Relaxed structures: MgCl2 on WSeTe

In the stack, the two sheets are strained by up to about 3% to share a cell.

The stack (Cl24Mg12Se13Te13W13), relaxed in r2SCAN+rVV10:
75
Lattice="12.4366 0 0 -6.2183 10.7704 0 0 0 23.9051" pbc="T T F"
Se 5.263 0.277 7.004
Se 8.613 1.102 7.008
Se -0.48 1.93 7.01
Se 2.869 2.759 7.008
Se 6.218 3.588 7.009
Se 9.563 4.414 7.006
Se 0.477 5.241 7.005
Se 3.828 6.07 7.007
Se 7.172 6.902 7.008
Se -1.916 7.73 7.002
Se 1.438 8.557 7.004
Se 4.785 9.386 7.009
Se -4.306 10.218 7.007
W 3.351 0.827 8.611
W 6.7 1.655 8.611
W 10.045 2.483 8.614
W 0.956 3.309 8.613
W 4.305 4.138 8.613
W 7.651 4.97 8.613
W -1.439 5.796 8.606
W 1.914 6.62 8.607
W 5.259 7.452 8.614
W -3.83 8.285 8.608
W -0.478 9.111 8.603
W 2.872 9.938 8.61
W 6.218 10.768 8.614
Te -1.915 7.734 10.445
Te 1.434 8.552 10.447
Te 5.269 0.273 10.451
Te 8.612 1.099 10.459
Te -0.48 1.931 10.462
Te 2.871 2.758 10.461
Te 6.22 3.587 10.461
Te 9.562 4.42 10.458
Te 0.471 5.243 10.452
Te 3.823 6.068 10.459
Te 7.173 6.906 10.459
Te 4.783 9.383 10.461
Te -4.301 10.219 10.457
Cl 10.676 0.179 14.145
Cl 1.349 1.959 14.145
Cl 7.561 1.962 14.147
Cl -1.764 3.757 14.149
Cl 4.447 3.762 14.143
Cl 7.571 5.555 14.145
Cl 4.462 7.349 14.146
Cl -4.881 9.138 14.149
Cl 4.449 0.174 14.156
Cl 1.359 5.566 14.154
Cl -1.756 7.34 14.163
Cl 1.337 9.154 14.161
Mg 0.312 3.767 15.511
Mg 6.529 3.767 15.511
Mg -2.799 9.153 15.511
Mg 3.422 9.154 15.51
Mg 0.311 0.178 15.553
Mg 6.529 0.179 15.555
Mg 3.419 1.973 15.553
Mg 9.638 1.973 15.553
Mg -2.798 5.562 15.554
Mg 3.421 5.563 15.553
Mg 0.312 7.358 15.556
Mg 6.529 7.358 15.553
Cl 2.383 0.166 16.914
Cl 8.605 0.168 16.914
Cl -0.722 1.971 16.917
Cl 5.494 1.974 16.916
Cl 2.376 3.761 16.916
Cl 8.595 3.762 16.916
Cl -0.722 5.548 16.915
Cl 5.495 5.551 16.912
Cl -3.834 7.355 16.918
Cl 2.388 7.359 16.918
Cl -0.734 9.148 16.919
Cl 5.485 9.148 16.916
